Relaxed structures from a DFT study of a Ge dangling bond (backed by two Si and one Ge) near the interface of SiO2 on relaxed Si0.5Ge0.5(001)

They can include metastable forms and reference structures, such as a clean host or a free molecule. Learned potentials proposed many of the starting structures, and made any amorphous part.

A periodic cell (Ge47H3O72Si89, net moment 1 μB), relaxed in HSE06:
211
Lattice="11.1006 0 0 0 11.1006 0 0.0499 0.6202 30.3851" pbc="T T T"
O 10.441 5.541 0.152
O 10.948 0.355 0.349
O 5.372 9.181 0.422
Ge 6.647 1.152 0.529
Ge 1.688 7.316 0.504
O 3.542 10.957 0.459
Si 4.701 4.79 0.726
Si 0.958 1.469 0.789
Si 6.618 6.3 0.767
Si 9.929 10.266 0.827
Si 9.52 4.449 0.922
Si 5.853 8.304 1.724
Si 2.71 0.33 1.822
Ge 5.635 2.927 1.921
Si 2.857 5.739 1.9
Ge 0.112 8.563 1.944
Si 8.233 0.157 2.059
Ge 10.983 3.035 2.111
Si 8.198 5.648 2.342
Ge 4.237 7.187 3.241
Ge 4.127 1.593 3.296
Si 1.462 4.378 3.319
Si 6.983 9.738 3.311
Si 1.539 9.904 3.306
Ge 9.736 7.177 3.365
Ge 9.601 1.57 3.463
Si 6.938 4.161 3.558
Ge 5.534 11.179 4.645
Ge 0.042 0.125 4.701
Si 2.792 2.993 4.717
Ge 0.039 5.714 4.726
Ge 5.516 5.677 4.74
Si 2.864 8.539 4.705
Si 8.374 8.524 4.777
Si 8.332 2.918 4.932
Ge 1.439 1.562 6.101
Si 4.119 4.335 6.146
Ge 1.47 7.127 6.097
Ge 7 7.073 6.112
Si 4.167 9.882 6.124
Si 9.734 9.885 6.138
Ge 6.936 1.454 6.158
Si 9.74 4.346 6.162
Ge 0.047 2.97 7.521
Ge 5.553 2.95 7.507
Si 2.773 5.694 7.518
Si 8.353 5.684 7.524
Ge 0.047 8.523 7.516
Ge 5.592 8.521 7.493
Si 2.799 11.24 7.496
Si 8.355 11.206 7.53
Ge 4.142 1.547 8.91
Ge 9.717 1.542 8.893
Si 1.438 4.331 8.914
Si 6.995 4.307 8.894
Ge 4.161 7.106 8.877
Ge 9.708 7.103 8.904
Si 1.457 9.884 8.908
Si 6.995 9.864 8.907
Si 2.801 2.977 10.289
Si 8.366 2.954 10.274
Ge 5.568 5.681 10.264
Ge 11.108 5.667 10.292
Si 2.813 8.508 10.284
Si 8.335 8.513 10.283
Ge 0.044 11.243 10.299
Ge 5.591 11.242 10.29
Si 9.702 9.868 11.641
Ge 1.461 1.583 11.703
Ge 7.016 1.571 11.69
Si 4.158 4.333 11.666
Si 9.704 4.298 11.683
Ge 1.447 7.069 11.666
Ge 6.97 7.098 11.671
Si 4.179 9.87 11.661
Si 8.325 5.662 13.025
Ge 11.089 8.478 12.998
Si 2.856 11.248 13.035
Si 8.387 11.235 13.049
Ge 0.04 2.998 13.114
Ge 5.609 3.038 13.055
Si 2.782 5.637 13.079
Ge 5.545 8.5 13.083
Si 1.415 9.878 14.292
Ge 4.255 1.569 14.429
Ge 9.72 6.995 14.405
Si 7.05 9.834 14.399
Ge 9.714 1.568 14.473
Si 6.951 4.437 14.5
Ge 4.08 7.081 14.47
Si 1.461 4.316 14.566
Si 2.636 8.504 15.75
Si 8.333 3.034 15.797
Si 8.396 8.454 15.757
Ge 0.091 11.212 15.776
Ge 5.752 11.244 15.791
Si 2.823 2.857 15.893
Ge 5.527 5.819 15.946
Ge 0.059 5.74 15.962
Ge 3.782 10.262 16.843
Si 2.026 0.834 16.969
Si 10.189 9.407 16.951
Si 7.141 1.571 17.15
Si 0.83 7.756 17.1
Si 4.221 4.25 17.229
Si 6.957 7.306 17.241
Ge 9.826 4.155 17.323
H 10.811 3.08 17.806
O 8.358 0.935 18.077
O 7.651 6.208 18.208
O 3.279 5.072 18.341
O 6.356 8.449 18.266
Si 5.486 2.628 18.398
O 9.774 9.845 18.489
O 1.843 0.726 18.63
O 1.04 7.653 18.748
O 4.332 1.538 18.812
Si 8.796 5.455 19.056
Si 8.884 10.994 19.194
Si 2.894 1.547 19.548
O 0.874 5.182 19.496
O 2.23 3 19.581
Si 2.359 4.579 19.582
O 9.83 6.586 19.607
Si 6.504 9.09 19.745
O 6.15 3.121 19.79
Si 0.327 6.67 19.817
O 7.547 10.317 19.814
O 5.041 9.604 20.249
O 9.805 0.653 20.307
O 8.085 4.772 20.349
Si 6.651 4.211 20.848
O 7.009 7.973 20.822
O 5.532 5.374 20.922
O 3.155 1.055 21.048
O 2.959 4.994 21.011
O 3.856 7.418 21.078
O 0.668 7.096 21.33
Si 4.274 8.916 21.509
Si 4.154 5.905 21.557
Si 10.396 11.402 21.781
O 2.982 9.746 21.982
O 9.96 9.873 22.012
O 0.897 11.459 22.022
Si 2.491 11.277 22.217
O 6.814 3.462 22.257
Si 6.793 7.987 22.429
O 5.381 8.755 22.704
O 9.706 1.251 22.879
Si 0.495 6.858 22.913
O 6.799 6.49 23.017
O 4.134 5.803 23.167
O 7.964 8.739 23.193
O 10.984 5.409 23.267
Si 9.512 9.085 23.333
O 10.526 7.875 23.528
O 3.036 0.635 23.668
O 1.898 7.051 23.675
Si 6.48 3.055 23.778
O 5.1 2.242 23.896
Si 9.209 1.949 24.242
O 9.777 3.43 24.25
O 7.604 2.023 24.291
Si 3.165 6.328 24.354
Si 10.061 4.968 24.518
Si 7.099 5.923 24.506
O 6.463 4.435 24.641
Si 3.995 1.407 24.724
O 8.696 5.816 24.65
O 9.566 9.955 24.653
O 2.741 5.061 25.242
O 3.923 7.401 25.286
O 3.093 2.483 25.508
O 9.718 1.211 25.585
O 6.496 6.976 25.585
O 4.665 11.524 25.837
O 10.848 5.144 25.908
Si 10.106 10.778 25.886
O 0.612 10.62 26.018
Si 3.144 3.894 26.268
Si 5.162 7.572 26.311
O 5.224 9.128 26.757
O 4.575 4.166 26.961
Si 4.472 10.525 27.112
O 9.436 10.197 27.239
O 2.88 10.299 27.299
Si 1.403 10.902 27.405
O 2.116 3.852 27.483
Si 10.588 5.047 27.489
O 4.944 6.683 27.644
O 1.324 1.379 27.669
O 9.089 5.555 27.84
O 10.775 3.518 28.032
Si 5.138 5.143 28.113
O 0.559 6.034 28.207
Si 1.141 2.854 28.264
O 6.685 4.709 28.274
O 4.994 11.125 28.542
Si 10.139 9.678 28.597
O 0.597 10.156 28.592
O 10.2 8.086 28.772
Si 7.959 5.393 28.979
Si 0.161 7.032 29.419
O 4.399 4.997 29.544
H 7.424 2.289 29.679
O 7.431 6.786 29.661
O 1.543 2.824 29.82
O 9.32 10.309 29.83
O 8.573 4.439 30.153
Si 5.048 11.251 30.182
H 2.77 8.932 30.362

A periodic cell (Ge47H3O72Si89, charge -1), relaxed in HSE06:
211
Lattice="11.1006 0 0 0 11.1006 0 0.0499 0.6202 30.3851" pbc="T T T"
O 10.424 5.558 0.132
O 10.951 0.363 0.34
O 5.373 9.183 0.417
Ge 6.647 1.157 0.527
Ge 1.684 7.32 0.499
O 3.542 10.961 0.45
Si 4.703 4.793 0.723
Si 0.963 1.476 0.786
Si 6.62 6.305 0.763
Si 9.934 10.273 0.822
Si 9.521 4.458 0.915
Si 5.853 8.308 1.722
Si 2.713 0.333 1.818
Ge 5.634 2.931 1.922
Si 2.857 5.744 1.896
Ge 0.111 8.568 1.943
Si 8.236 0.162 2.055
Ge 10.986 3.044 2.104
Si 8.199 5.651 2.338
Ge 4.237 7.192 3.239
Ge 4.126 1.596 3.295
Si 1.463 4.385 3.317
Si 6.983 9.743 3.308
Si 1.541 9.909 3.303
Ge 9.735 7.181 3.365
Ge 9.603 1.578 3.459
Si 6.939 4.166 3.557
Ge 5.535 11.184 4.646
Ge 0.043 0.131 4.699
Si 2.791 2.997 4.716
Ge 0.039 5.72 4.727
Ge 5.516 5.682 4.741
Si 2.863 8.545 4.703
Si 8.373 8.53 4.776
Si 8.332 2.923 4.931
Ge 1.437 1.568 6.102
Si 4.117 4.34 6.146
Ge 1.469 7.134 6.098
Ge 6.998 7.08 6.114
Si 4.165 9.888 6.123
Si 9.734 9.891 6.136
Ge 6.937 1.46 6.159
Si 9.739 4.351 6.163
Ge 0.044 2.975 7.524
Ge 5.551 2.955 7.51
Si 2.772 5.7 7.518
Si 8.352 5.689 7.526
Ge 0.045 8.528 7.518
Ge 5.587 8.527 7.495
Si 2.797 11.245 7.499
Si 8.355 11.211 7.531
Ge 9.717 1.546 8.898
Ge 4.139 1.552 8.915
Si 1.435 4.338 8.915
Si 6.993 4.312 8.897
Ge 4.159 7.11 8.881
Ge 9.706 7.109 8.907
Si 1.455 9.889 8.911
Si 6.99 9.871 8.907
Si 2.797 2.986 10.292
Si 8.363 2.957 10.278
Ge 5.566 5.684 10.269
Ge 11.107 5.673 10.297
Si 2.811 8.512 10.287
Si 8.327 8.518 10.283
Ge 0.042 11.246 10.307
Ge 5.589 11.248 10.295
Si 9.688 9.873 11.643
Ge 1.461 1.589 11.709
Ge 7.012 1.58 11.699
Si 4.155 4.339 11.673
Si 9.701 4.301 11.687
Ge 1.445 7.074 11.673
Ge 6.967 7.103 11.677
Si 4.179 9.874 11.665
Si 8.321 5.664 13.032
Ge 11.086 8.493 12.996
Si 2.859 11.257 13.04
Ge 0.035 3 13.12
Ge 5.593 3.034 13.067
Si 2.783 5.646 13.088
Ge 5.544 8.502 13.09
Si 8.375 11.234 13.059
Si 1.414 9.883 14.283
Ge 4.277 1.545 14.449
Ge 9.724 6.998 14.405
Si 7.025 9.854 14.417
Ge 9.709 1.568 14.48
Si 6.94 4.442 14.506
Ge 4.048 7.118 14.482
Si 1.472 4.304 14.571
Si 8.309 3.019 15.805
Si 8.393 8.461 15.75
Si 2.683 8.615 15.764
Ge 5.638 11.146 15.848
Ge 0.118 11.233 15.774
Si 2.818 2.815 15.896
Ge 5.505 5.84 15.941
Ge 0.072 5.743 15.961
Si 10.205 9.413 16.919
Si 2.103 0.736 16.984
Si 7.101 1.517 17.114
Si 0.864 7.778 17.058
Si 4.213 4.241 17.208
Si 6.965 7.302 17.245
Ge 9.828 4.146 17.309
Ge 3.849 10.107 17.253
H 10.814 3.075 17.797
O 8.334 0.923 18.07
O 7.647 6.173 18.19
O 3.268 5.027 18.349
O 6.411 8.431 18.313
Si 5.496 2.639 18.374
O 9.797 9.852 18.465
O 1.799 0.782 18.641
O 1.047 7.674 18.721
O 4.303 1.626 18.859
Si 8.811 5.454 19.042
Si 8.907 10.996 19.17
O 0.867 5.209 19.501
Si 2.857 1.573 19.565
Si 2.341 4.583 19.597
O 9.827 6.613 19.576
O 2.17 3.013 19.688
O 6.216 3.136 19.744
Si 0.323 6.704 19.786
Si 6.557 9.088 19.78
O 7.604 10.307 19.846
O 9.839 0.655 20.284
O 5.12 9.624 20.325
O 8.115 4.799 20.366
Si 6.679 4.213 20.826
O 5.541 5.358 20.912
O 7.058 7.968 20.862
O 2.951 5.036 21.015
O 3.139 1.036 21.053
O 3.905 7.428 21.09
O 0.649 7.136 21.31
Si 4.323 8.918 21.545
Si 4.175 5.907 21.55
Si 10.402 11.394 21.761
O 3.024 9.732 22.023
O 9.9 9.885 22.007
O 0.898 11.389 22.041
O 6.819 3.453 22.239
Si 2.498 11.255 22.222
Si 6.819 7.962 22.459
O 5.412 8.729 22.756
O 9.745 1.274 22.856
Si 0.508 6.886 22.89
O 6.809 6.455 23.023
O 4.162 5.792 23.166
O 10.974 5.448 23.257
O 7.989 8.679 23.263
Si 9.521 9.095 23.345
O 10.587 7.93 23.548
O 1.923 7.041 23.641
O 3.033 0.637 23.676
Si 6.499 3.04 23.758
O 5.114 2.233 23.892
Si 9.23 1.963 24.212
O 9.762 3.459 24.219
O 7.622 2 24.261
Si 3.178 6.32 24.335
Si 10.064 4.989 24.508
Si 7.108 5.905 24.514
O 6.497 4.407 24.645
O 9.568 9.995 24.648
Si 4.005 1.405 24.717
O 8.706 5.838 24.678
O 2.744 5.056 25.227
O 3.917 7.392 25.286
O 3.11 2.482 25.51
O 9.754 1.248 25.567
O 6.487 6.951 25.592
O 4.676 11.523 25.833
O 10.859 5.134 25.9
Si 10.122 10.813 25.876
O 0.626 10.635 26.013
Si 3.153 3.898 26.259
Si 5.157 7.565 26.308
O 5.229 9.124 26.748
O 4.582 4.179 26.953
Si 4.482 10.524 27.105
O 9.45 10.238 27.233
O 2.89 10.299 27.296
Si 1.417 10.909 27.4
O 2.126 3.859 27.478
Si 10.594 5.047 27.481
O 1.342 1.387 27.668
O 4.937 6.691 27.651
O 9.094 5.553 27.833
O 10.786 3.521 28.03
Si 5.14 5.149 28.112
O 0.56 6.039 28.198
Si 1.154 2.861 28.262
O 6.688 4.718 28.267
O 5.003 11.123 28.537
Si 10.148 9.695 28.586
O 0.608 10.167 28.587
O 10.207 8.101 28.742
Si 7.963 5.398 28.974
Si 0.158 7.043 29.405
O 4.402 4.992 29.542
H 7.418 2.292 29.673
O 7.435 6.791 29.655
O 1.553 2.83 29.817
O 9.329 10.314 29.823
O 8.574 4.441 30.147
Si 5.051 11.253 30.178
H 2.765 8.933 30.348

A periodic cell (Ge94H7O144Si178, charge +1), relaxed in HSE06:
423
Lattice="11.1006 11.1006 0 -11.1006 11.1006 0 0.0499 0.6202 30.3851" pbc="T T T"
O -0.655 5.547 0.156
O -0.647 16.642 0.158
O -0.146 0.353 0.35
O -5.722 9.18 0.425
O 5.374 9.183 0.424
O -0.152 11.454 0.351
Ge 1.69 7.321 0.506
O -7.552 10.954 0.472
O 3.546 10.96 0.466
Ge -4.451 12.255 0.531
Ge 6.65 12.256 0.53
Ge 1.692 18.421 0.507
Si 4.699 4.791 0.725
Si 4.701 15.89 0.726
Si 0.966 1.465 0.792
Si -4.477 6.3 0.767
Si -1.174 10.268 0.828
Si 9.928 10.27 0.824
Si 0.957 12.57 0.791
Si -4.48 17.403 0.768
Si -1.576 4.454 0.922
Si -1.575 15.555 0.922
Si -5.245 8.302 1.727
Si 5.854 8.305 1.725
Si -8.387 11.428 1.831
Si 2.71 11.433 1.824
Si 2.856 5.741 1.9
Ge 0.105 8.561 1.944
Ge -5.47 14.028 1.923
Ge 5.632 14.028 1.924
Si 2.857 16.84 1.9
Ge 0.106 19.662 1.942
Ge -0.115 3.035 2.105
Si -2.866 11.265 2.063
Si 8.236 11.266 2.06
Ge -0.12 14.136 2.111
Si -2.895 5.653 2.342
Si -2.896 16.755 2.341
Ge -6.869 7.193 3.24
Ge 4.231 7.195 3.239
Si 1.46 4.376 3.313
Si -4.111 9.737 3.308
Si 6.99 9.739 3.305
Si -9.562 9.898 3.304
Si 1.538 9.901 3.3
Ge -6.977 12.7 3.301
Ge 4.122 12.701 3.297
Si 1.459 15.476 3.314
Ge -1.368 7.183 3.371
Ge -1.368 18.284 3.37
Ge -1.499 1.582 3.463
Ge -1.502 12.68 3.467
Si -4.159 15.265 3.548
Si 6.942 15.265 3.55
Ge -5.561 11.181 4.644
Ge 5.538 11.184 4.639
Si 2.787 2.999 4.722
Ge -5.581 5.685 4.734
Ge 0.04 5.715 4.723
Ge 5.518 5.686 4.731
Si -8.242 8.539 4.711
Si 2.857 8.542 4.707
Ge -11.055 11.231 4.695
Ge 0.045 11.229 4.695
Si 2.787 14.099 4.722
Ge 0.041 16.816 4.724
Si -2.73 8.528 4.784
Si 8.37 8.53 4.782
Si -2.771 2.924 4.932
Si -2.773 14.024 4.933
Ge 1.438 1.563 6.102
Si 4.118 4.349 6.139
Ge -4.102 7.073 6.116
Ge 1.469 7.127 6.097
Si -6.933 9.887 6.121
Si -1.366 9.895 6.132
Si 4.164 9.891 6.115
Si 9.735 9.896 6.131
Ge 1.437 12.663 6.1
Si 4.118 15.448 6.139
Ge -4.103 18.175 6.113
Ge 1.469 18.227 6.099
Si -1.364 4.353 6.16
Ge -4.165 12.556 6.158
Ge 6.937 12.556 6.155
Si -1.364 15.453 6.159
Ge 0.043 2.974 7.518
Si -2.746 5.688 7.531
Si 2.776 5.702 7.521
Ge -5.512 8.521 7.496
Ge 0.041 8.526 7.511
Ge 5.584 8.527 7.486
Si -8.299 11.245 7.5
Si -2.743 11.211 7.532
Si 2.799 11.244 7.499
Si 8.359 11.213 7.532
Ge -5.552 14.059 7.5
Ge 0.043 14.072 7.517
Ge 5.55 14.058 7.499
Si -2.747 16.79 7.527
Si 2.777 16.8 7.523
Ge 0.041 19.629 7.511
Si -4.109 4.306 8.891
Si 1.438 4.333 8.908
Ge -1.393 7.113 8.907
Ge 4.16 7.116 8.878
Si -9.645 9.885 8.901
Si -4.103 9.865 8.904
Si 1.452 9.886 8.902
Si 6.994 9.864 8.896
Ge -6.959 12.659 8.908
Ge -1.389 12.654 8.893
Ge 4.14 12.66 8.906
Ge 9.717 12.653 8.895
Si -4.109 15.41 8.887
Si 1.435 15.434 8.906
Ge -1.395 18.214 8.902
Ge 4.16 18.209 8.887
Si -2.736 2.962 10.28
Ge 0.01 5.672 10.289
Si -2.768 8.516 10.293
Si 2.806 8.514 10.286
Si 8.327 8.519 10.283
Ge -5.508 11.248 10.283
Ge 0.038 11.246 10.294
Ge 5.593 11.249 10.278
Si -8.303 14.085 10.29
Si -2.742 14.06 10.278
Si 2.795 14.083 10.29
Ge -5.532 16.789 10.26
Ge 0.009 16.773 10.285
Ge 5.573 16.779 10.272
Si 2.808 19.615 10.287
Ge 0.049 22.352 10.295
Si -1.402 9.881 11.649
Si 4.18 9.881 11.649
Si -1.398 20.976 11.629
Si -1.395 4.309 11.683
Ge -4.133 7.102 11.678
Ge 1.452 7.067 11.667
Si -6.923 9.882 11.654
Ge -9.641 12.689 11.702
Ge -4.09 12.672 11.688
Ge 1.439 12.698 11.694
Ge 7.021 12.662 11.688
Si -6.94 15.442 11.66
Si -1.404 15.413 11.675
Si 4.149 15.435 11.674
Ge -4.13 18.199 11.67
Ge 1.446 18.17 11.659
Si -2.775 5.67 13.031
Ge -0.02 8.466 12.999
Si -8.243 11.258 13.034
Si 2.838 11.255 13.012
Si -2.779 16.768 13.034
Ge -0.019 19.58 12.984
Ge 0.039 3.005 13.114
Si 2.786 5.639 13.082
Ge -5.564 8.507 13.081
Ge 5.541 8.511 13.075
Si -2.727 11.236 13.058
Si 8.402 11.242 13.05
Ge -5.499 14.142 13.053
Ge 0.023 14.11 13.113
Ge 5.626 14.141 13.056
Si 2.781 16.75 13.085
Si 1.401 9.898 14.283
Si 1.402 20.979 14.264
Ge -1.389 7.002 14.425
Si -4.071 9.842 14.409
Si 7.07 9.821 14.386
Ge -6.837 12.678 14.427
Ge 4.214 12.684 14.426
Ge -1.383 18.106 14.403
Ge 4.097 7.082 14.465
Ge -1.412 12.688 14.468
Ge 9.727 12.671 14.48
Si -4.157 15.537 14.499
Si 6.953 15.549 14.512
Ge 4.068 18.202 14.472
Si 1.47 4.316 14.564
Si 1.437 15.444 14.554
Si 2.619 8.477 15.747
Si 2.614 19.627 15.738
Si -2.721 8.463 15.771
Ge -5.383 11.235 15.811
Ge 0.06 11.223 15.762
Ge 5.842 11.297 15.78
Si -2.791 14.134 15.814
Si 8.364 14.163 15.797
Si -2.701 19.555 15.77
Ge 0.102 22.305 15.771
Si -8.265 13.964 15.895
Si 2.817 14.019 15.89
Ge 0.07 5.746 15.963
Ge 0.037 16.845 15.97
Ge -5.572 16.923 15.961
Ge 5.525 16.945 15.951
Ge 3.712 10.429 16.491
Ge -7.349 10.258 16.866
Si -0.93 9.424 16.962
Si -9.078 11.95 16.972
Si 1.952 12.04 16.95
Si -0.907 20.51 16.959
Si 0.797 7.771 17.122
Si 0.823 18.853 17.101
Si 6.951 7.319 17.247
Si -3.98 12.664 17.161
Si 7.183 12.736 17.183
Si -6.884 15.36 17.244
Si 4.234 15.375 17.242
Ge -1.246 4.168 17.34
Si -4.144 7.312 17.266
Ge -1.293 15.261 17.33
H -0.264 3.086 17.807
H -0.306 14.186 17.809
O -2.759 12.04 18.094
O 8.382 12.059 18.087
O -3.448 6.189 18.202
O -3.446 17.34 18.225
O 3.265 5.077 18.349
O -4.726 8.445 18.307
O 6.333 8.473 18.252
H -7.162 9.874 18.327
Si -5.624 13.734 18.408
Si 5.484 13.732 18.413
O 3.296 16.196 18.351
O -1.321 9.869 18.498
O -1.327 20.953 18.493
O 1.889 11.782 18.597
O -9.281 11.85 18.628
O 1.046 18.739 18.746
O 1.02 7.668 18.762
O 4.351 12.593 18.764
O -6.792 12.652 18.801
Si -2.305 5.449 19.064
Si -2.31 16.564 19.066
Si -2.219 11.009 19.214
Si 8.891 11.002 19.205
O 0.866 5.193 19.499
Si 2.922 12.628 19.525
O 2.266 14.086 19.514
O 0.891 16.267 19.503
O 2.222 3.008 19.609
Si 2.35 4.587 19.596
O -1.283 6.587 19.621
Si -8.222 12.653 19.555
Si 2.376 15.67 19.582
O -1.258 17.675 19.618
Si 6.495 9.104 19.738
Si 0.315 6.676 19.836
Si -4.574 9.079 19.791
O -3.538 10.313 19.844
O 7.536 10.335 19.797
O -4.961 14.214 19.803
O 6.093 14.21 19.831
Si 0.341 17.758 19.822
O 5.026 9.614 20.23
O -3.023 4.735 20.332
O -6.026 9.594 20.312
O -1.293 11.771 20.318
O 9.809 11.758 20.316
O -3.027 15.874 20.349
O 7.004 7.988 20.811
O -4.064 7.958 20.855
Si -4.458 15.311 20.858
Si 6.644 15.305 20.868
O -5.579 16.471 20.923
O 5.547 16.486 20.936
O 2.946 5.015 21.021
O -7.944 12.135 21.041
O 3.164 12.153 21.028
O 2.984 16.055 21.014
O 3.862 7.427 21.079
O 3.846 18.505 21.089
O 0.661 7.103 21.343
O 0.69 18.188 21.33
Si -6.821 8.894 21.549
Si 4.273 8.927 21.506
Si 4.151 5.913 21.566
Si 4.157 16.994 21.569
Si -0.704 11.415 21.794
Si 10.405 11.401 21.79
O -8.109 9.736 22.007
O 2.979 9.756 21.974
O -1.141 9.885 22.022
O -10.195 11.455 22.027
O 0.902 11.476 22.01
O -1.133 20.971 22.007
Si -8.602 11.269 22.226
Si 2.494 11.287 22.212
O -4.285 14.566 22.264
O 6.823 14.564 22.275
Si 6.795 8 22.423
Si -4.295 7.965 22.462
O -5.72 8.706 22.742
O 5.388 8.78 22.693
Si 0.494 6.865 22.93
O 9.712 12.348 22.884
O -1.385 12.364 22.894
Si 0.507 17.956 22.915
O -4.271 6.467 23.039
O -4.309 17.604 23.011
O 4.134 5.813 23.174
O -3.135 8.742 23.218
O 7.971 8.746 23.181
O 4.138 16.892 23.177
O -0.116 5.415 23.28
Si -1.588 9.096 23.346
O -0.107 16.508 23.266
Si -1.58 20.185 23.33
O -0.574 7.886 23.54
O -0.567 18.974 23.519
O 1.9 7.06 23.683
O -8.056 11.742 23.67
O 3.041 11.751 23.657
O 1.909 18.153 23.677
Si -4.617 14.162 23.788
Si 6.49 14.151 23.797
O -5.996 13.348 23.905
O 5.107 13.342 23.904
O -1.315 3.427 24.25
Si 9.219 13.046 24.25
O -3.492 13.133 24.301
Si -1.887 13.06 24.258
O 7.613 13.115 24.3
O -1.318 14.54 24.265
Si 3.166 6.336 24.365
Si 3.171 17.427 24.364
Si -1.028 4.961 24.535
Si -3.986 5.911 24.536
Si -1.036 16.08 24.518
Si -4 17.036 24.5
O -4.636 15.549 24.641
O -2.402 16.929 24.633
O -2.39 5.808 24.689
O -1.53 9.975 24.658
Si -7.101 12.513 24.731
Si 3.997 12.511 24.727
O 6.476 15.526 24.666
O -1.524 21.053 24.65
O 2.74 16.162 25.249
O 2.744 5.069 25.251
O 3.927 7.41 25.29
O 3.932 18.498 25.291
O -8.008 13.589 25.508
O 3.094 13.586 25.51
O -4.597 6.972 25.601
O 6.502 6.989 25.581
O -1.378 12.324 25.602
O 9.73 12.307 25.59
O -6.435 11.527 25.843
O 4.659 11.521 25.836
O -0.233 5.125 25.92
Si -0.991 10.79 25.897
Si 10.114 10.772 25.888
O -0.252 16.268 25.908
O 0.616 10.628 26.026
O 0.62 21.716 26.021
Si 3.146 3.897 26.273
Si -5.934 7.572 26.321
Si 5.168 7.578 26.314
Si 3.147 14.995 26.274
O -5.87 9.13 26.761
O 5.23 9.133 26.763
O -6.521 15.267 26.962
O 4.58 15.269 26.962
Si -6.624 10.525 27.117
Si 4.473 10.527 27.117
O -1.663 10.201 27.245
O 9.44 10.189 27.237
O -8.216 10.293 27.306
O 2.882 10.298 27.309
Si -9.691 10.897 27.409
Si 1.407 10.904 27.415
O 2.12 3.851 27.49
Si -0.502 5.039 27.501
O 2.122 14.954 27.492
Si -0.51 16.155 27.489
O 4.953 6.684 27.643
O -9.768 12.476 27.673
O 1.329 12.482 27.68
O 4.944 17.786 27.654
O -2.002 5.551 27.844
O -2.009 16.662 27.842
O -0.323 14.623 28.023
O -0.318 3.512 28.051
Si -5.958 16.244 28.113
Si 5.141 16.244 28.116
O 0.567 6.031 28.214
O 0.564 17.137 28.21
Si 1.151 2.849 28.272
Si 1.142 13.96 28.268
O -4.411 15.809 28.277
O 6.69 15.813 28.274
O -6.105 11.126 28.547
O 4.996 11.132 28.544
Si -0.961 9.678 28.601
O 0.597 10.158 28.599
Si -0.96 20.777 28.599
O 0.599 21.254 28.594
O -0.898 8.086 28.769
O -0.901 19.186 28.78
Si -3.137 5.396 28.979
Si -3.139 16.498 28.98
Si 0.165 7.035 29.419
Si 0.167 18.135 29.421
O 4.401 5 29.544
O 4.402 16.092 29.547
O -3.666 6.789 29.661
H -3.675 13.399 29.684
H 7.424 13.401 29.681
O -3.67 17.89 29.662
O 1.56 2.817 29.826
O -1.782 10.305 29.835
O 9.321 10.313 29.828
O 1.535 13.934 29.826
O -2.527 4.443 30.158
Si -6.048 11.25 30.186
Si 5.051 11.253 30.184
O -2.524 15.545 30.155
H 2.77 8.94 30.369
H 2.773 20.04 30.369
